Relaxed structures from a DFT study of an O vacancy in a stack of amorphous SiO2 between Ru(0001) electrodes with 1.1 more O per nm²

They can include metastable forms and reference structures, such as a clean host or a free molecule. Learned potentials proposed many of the starting structures, and made any amorphous part.

A periodic cell (O73Ru75Si36), relaxed in r2SCAN:
184
Lattice="9.7515 0 0 0.3751 9.7442 0 0.5397 -0.2174 29.5115" pbc="T T T"
Ru 9.461 0.513 0.037
Ru 7.571 2.524 0.022
Ru 3.097 3.831 0.009
Ru 5.718 4.461 0.026
Ru 1.258 5.769 0.026
Ru 3.793 6.353 -0.002
Ru 6.473 7.021 0.037
Ru 9.097 7.707 0.044
Ru 4.595 8.941 0.029
Ru 7.22 9.626 0.042
Ru 1.959 8.386 0.07
Ru 3.827 0.774 2.046
Ru 6.453 1.428 2.039
Ru 1.955 2.727 2.032
Ru 4.58 3.365 2.046
Ru 1.203 0.138 2.083
Ru 9.09 2.067 2.071
Ru 7.206 4.022 2.065
Ru 9.834 4.663 2.071
Ru 2.713 5.313 2.093
Ru 5.339 5.97 2.059
Ru 7.95 6.622 2.072
Ru 0.8 7.247 2.109
Ru 3.476 7.906 2.096
Ru 6.095 8.562 2.085
Ru 8.721 9.214 2.083
Ru 9.464 0.568 4.216
Ru 2.353 1.218 4.209
Ru 4.972 1.855 4.203
Ru 7.589 2.503 4.218
Ru 0.47 3.156 4.223
Ru 3.094 3.798 4.215
Ru 5.718 4.453 4.218
Ru 8.349 5.103 4.215
Ru 1.217 5.743 4.218
Ru 3.854 6.401 4.219
Ru 6.468 7.046 4.232
Ru 9.097 7.701 4.235
Ru 1.966 8.349 4.214
Ru 4.598 9.01 4.214
Ru 7.215 9.657 4.222
Ru 1.22 0.121 6.351
Ru 3.844 0.772 6.358
Ru 6.465 1.422 6.386
Ru 9.097 2.072 6.359
Ru 1.965 2.72 6.361
Ru 4.596 3.367 6.37
Ru 7.215 4.021 6.359
Ru 9.839 4.668 6.366
Ru 2.72 5.32 6.375
Ru 5.335 5.965 6.366
Ru 7.975 6.599 6.355
Ru 0.861 7.27 6.351
Ru 3.466 7.923 6.36
Ru 6.084 8.567 6.36
Ru 8.728 9.224 6.353
Ru 9.488 0.587 8.406
Ru 2.348 1.215 8.419
Ru 4.963 1.87 8.416
Ru 7.583 2.483 8.413
Ru 0.502 3.142 8.416
Ru 3.085 3.806 8.417
Ru 5.691 4.425 8.418
Ru 8.333 5.07 8.442
Ru 1.269 5.752 8.417
Ru 3.832 6.41 8.418
Ru 6.506 7.094 8.422
Ru 9.076 7.736 8.396
Ru 1.985 8.365 8.418
Ru 4.557 9 8.419
Ru 7.233 9.672 8.42
O 7.832 7.802 10.085
O 8.178 5.177 10.418
Si 8.119 6.597 11.173
O 9.55 6.866 11.925
O 6.863 6.64 12.2
O 5.506 8.886 12.633
O 2.674 0.495 12.913
O 4.299 6.497 12.984
Si 5.702 7.312 13.073
O 1.842 5.584 13.157
Si 0.706 6.764 13.251
Si 4.203 0.173 13.474
O 1.502 8.147 13.535
O 4.972 1.546 13.875
Si 3.32 5.542 13.863
O 4.08 4.106 13.998
Si 2.397 9.316 14.143
O 9.411 6.602 14.474
O 6.185 7.243 14.603
O 3.927 8.989 14.698
Si 4.43 2.759 14.84
O 0.458 2.749 14.889
O 7.96 4.318 14.974
O 1.232 0.357 15.316
O 2.996 6.092 15.36
O 3.049 2.233 15.45
Si 8.672 5.717 15.577
Si 1.533 1.891 15.762
Si 9.078 3.449 15.803
O 5.459 2.978 16.079
Si 6.265 7.252 16.197
O 9.733 4.836 16.453
O 7.699 6.576 16.517
O 6.269 8.769 16.736
Si 3.434 6.534 16.835
O 5.065 6.411 16.902
O 8.654 2.387 16.977
O 3.029 8.073 17.171
O 1.355 2.295 17.332
Si 5.687 2.737 17.675
O 6.301 1.269 18.005
O 2.678 5.679 18.001
Si 6.15 9.505 18.165
Si 9.742 2.453 18.257
O 6.704 3.806 18.314
O 4.257 2.926 18.409
O 4.242 -0.104 18.64
Si 3.322 8.697 18.641
O 9.296 3.877 18.95
O 2.071 9.598 19.06
Si 7.788 4.393 19.341
O 7.486 5.978 19.329
O 6.939 8.626 19.26
Si 2.788 6.028 19.602
O 3.62 7.437 19.645
Si 1.179 1.154 19.882
Si 3.706 3.15 19.905
O 2.347 2.283 20.117
Si 7.526 7.393 20.103
O 3.463 4.718 20.237
O 9.08 7.705 20.344
O 1.484 6.336 20.492
O 7.652 3.853 20.865
O 4.877 2.753 20.966
O 0.729 0.524 21.306
Si 10.02 6.898 21.38
O 6.778 7.228 21.54
O 9.302 5.598 22.041
Si 8.458 4.224 22.211
O 3.651 1.13 22.453
Si 4.728 2.332 22.508
O 10.272 7.985 22.553
O 9.415 3.004 22.699
Si 1.277 9.421 22.679
Si 6.688 7.898 23.009
O 2.712 8.825 23.107
O 7.751 9.154 23.06
O 6.041 1.683 23.18
O 5.22 8.541 23.186
O 7.331 4.396 23.345
Si 3.679 -0.141 23.447
O 4.212 3.571 23.422
O 0.594 0.786 23.838
Si 6.97 0.662 24.02
Si 9.534 2.169 24.095
O 6.918 6.807 24.191
O 8.108 1.617 24.618
Si 7.052 5.258 24.671
O 3.758 0.53 24.922
Si 4.212 4.169 24.927
O 3.249 5.443 25.081
O 6.282 -0.133 25.238
O 10.108 3.169 25.239
O 5.7 4.656 25.337
O 8.24 5.041 25.737
O 3.621 3.009 25.932
Si 3.806 1.45 26.241
Si 9.635 4.382 26.249
O 0.941 5.616 26.221
O 2.715 7.71 26.299
Si 2.484 6.085 26.365
Si 5.963 -0.16 26.809
O 5.258 1.335 27.039
O 2.725 0.64 27.183
O 5.055 8.594 27.215
Si 3.345 8.697 27.459
O 7.686 9.261 27.564
O 9.478 3.772 27.749
O 3.066 5.499 27.778
Ru 2.827 0.997 29.497
Ru 5.474 1.669 29.48
Ru 0.951 2.964 29.5
Ru 8.881 4.862 29.501

A periodic cell (O73Ru75Si36), relaxed in HSE06:
184
Lattice="9.7515 0 0 0.3751 9.7442 0 0.5397 -0.2174 29.5115" pbc="T T T"
Ru 2.271 1.2 0.02
Ru 4.914 1.899 -0.001
Ru 0.378 3.214 0.026
Ru 3.071 3.865 0.046
Ru 8.318 5.063 0.032
Ru 3.737 6.363 0.044
Ru 9.453 0.502 0.073
Ru 7.548 2.56 0.061
Ru 5.705 4.466 0.062
Ru 1.256 5.76 0.074
Ru 6.475 7.051 0.067
Ru 9.054 7.744 0.075
Ru 1.947 8.399 0.118
Ru 4.572 8.951 0.06
Ru 7.195 9.627 0.091
Ru 6.43 1.445 2.045
Ru 1.933 2.736 2.032
Ru 4.567 3.381 2.05
Ru 1.189 0.154 2.091
Ru 3.804 0.793 2.053
Ru 9.071 2.084 2.083
Ru 7.181 4.038 2.071
Ru 9.811 4.677 2.084
Ru 2.689 5.327 2.105
Ru 5.322 5.987 2.06
Ru 7.933 6.63 2.075
Ru 0.778 7.26 2.112
Ru 3.456 7.919 2.115
Ru 6.078 8.575 2.096
Ru 8.696 9.234 2.09
Ru 9.44 0.589 4.192
Ru 2.339 1.241 4.192
Ru 4.954 1.877 4.178
Ru 7.568 2.519 4.205
Ru 0.455 3.174 4.201
Ru 3.074 3.811 4.184
Ru 5.697 4.474 4.196
Ru 8.333 5.12 4.197
Ru 1.193 5.762 4.208
Ru 3.839 6.416 4.197
Ru 6.45 7.059 4.21
Ru 9.08 7.718 4.208
Ru 1.944 8.361 4.19
Ru 4.582 9.037 4.189
Ru 7.199 9.675 4.202
Ru 1.197 0.138 6.293
Ru 3.832 0.786 6.31
Ru 6.441 1.44 6.337
Ru 9.08 2.09 6.316
Ru 1.946 2.741 6.313
Ru 4.571 3.384 6.33
Ru 7.191 4.04 6.313
Ru 9.815 4.681 6.318
Ru 2.705 5.333 6.329
Ru 5.316 5.986 6.308
Ru 7.957 6.614 6.302
Ru 0.839 7.293 6.303
Ru 3.446 7.941 6.313
Ru 6.058 8.585 6.299
Ru 8.713 9.242 6.3
Ru 9.456 0.614 8.324
Ru 2.326 1.239 8.336
Ru 4.95 1.926 8.335
Ru 7.539 2.496 8.336
Ru 0.496 3.145 8.338
Ru 3.046 3.801 8.326
Ru 5.693 4.412 8.343
Ru 1.273 5.772 8.341
Ru 3.771 6.449 8.335
Ru 6.523 7.133 8.343
Ru 9.018 7.737 8.312
Ru 2 8.369 8.335
Ru 4.52 8.992 8.337
Ru 7.239 9.673 8.331
Ru 8.294 5.095 8.353
O 7.832 7.778 10.016
O 8.124 5.154 10.324
Si 8.1 6.561 11.098
O 9.532 6.787 11.869
O 6.851 6.631 12.136
O 5.472 8.852 12.601
O 2.647 0.452 12.878
O 4.316 6.437 12.979
Si 5.702 7.283 13.037
O 1.85 5.552 13.122
Si 0.688 6.707 13.197
Si 4.17 0.131 13.45
O 1.456 8.107 13.479
Si 3.317 5.5 13.85
O 4.939 1.496 13.876
O 4.062 4.058 14.006
Si 2.358 9.267 14.093
O 9.401 6.519 14.422
O 6.208 7.241 14.559
O 3.882 8.936 14.654
Si 4.4 2.708 14.845
O 0.418 2.682 14.873
O 7.939 4.256 14.962
O 1.199 0.3 15.273
O 2.981 6.056 15.341
O 3.01 2.181 15.429
Si 8.662 5.657 15.539
Si 1.498 1.826 15.736
Si 9.054 3.39 15.794
O 5.415 2.917 16.098
Si 6.276 7.229 16.153
O 9.715 4.779 16.424
O 7.694 6.526 16.473
O 6.304 8.736 16.715
O 5.06 6.407 16.847
Si 3.429 6.503 16.811
O 8.635 2.337 16.976
O 2.999 8.029 17.167
O 1.326 2.221 17.308
Si 5.675 2.685 17.692
O 6.296 1.219 18.012
O 2.705 5.632 17.983
Si 6.156 9.452 18.149
Si 9.73 2.401 18.247
O 6.693 3.752 18.333
O 4.262 2.87 18.45
Si 3.316 8.651 18.631
O 4.618 9.576 18.601
O 9.281 3.822 18.938
O 2.082 9.558 19.079
O 6.927 8.567 19.248
Si 7.781 4.34 19.354
O 7.467 5.923 19.364
Si 2.787 5.987 19.582
O 3.622 7.39 19.629
Si 1.178 1.115 19.886
Si 3.696 3.112 19.935
O 2.337 2.248 20.123
Si 7.509 7.351 20.115
O 3.443 4.681 20.24
O 9.063 7.664 20.342
O 1.476 6.314 20.453
O 7.678 3.801 20.881
O 4.845 2.723 21.018
O 0.734 0.504 21.318
Si 10.025 6.868 21.362
O 6.765 7.234 21.558
O 9.322 5.566 22.03
Si 8.474 4.201 22.224
O 3.616 1.126 22.535
O 10.288 7.958 22.527
Si 4.704 2.315 22.564
O 9.423 2.992 22.744
Si 1.272 9.4 22.691
Si 6.669 7.887 23.035
O 7.731 9.136 23.115
O 6.008 1.653 23.237
O 5.207 8.537 23.226
O 2.696 8.814 23.165
O 7.345 4.397 23.349
Si 3.662 -0.155 23.512
O 4.207 3.568 23.464
O 0.557 0.755 23.849
Si 6.948 0.641 24.075
Si 9.52 2.145 24.13
O 6.901 6.788 24.206
O 8.09 1.604 24.645
Si 7.063 5.244 24.683
O 3.751 0.493 24.996
Si 4.229 4.149 24.972
O 3.278 5.424 25.155
O 6.275 -0.141 25.309
O 10.09 3.131 25.289
O 5.726 4.625 25.357
O 8.257 5.038 25.742
O 3.65 2.98 25.97
Si 3.814 1.426 26.304
Si 9.632 4.362 26.285
O 0.958 5.578 26.259
Si 2.493 6.062 26.426
O 2.726 7.685 26.362
Si 5.968 -0.173 26.884
O 5.261 1.32 27.114
O 2.729 0.631 27.253
O 5.054 8.591 27.303
Si 3.336 8.681 27.524
O 7.693 9.231 27.624
O 9.451 3.777 27.793
O 3.06 5.48 27.846
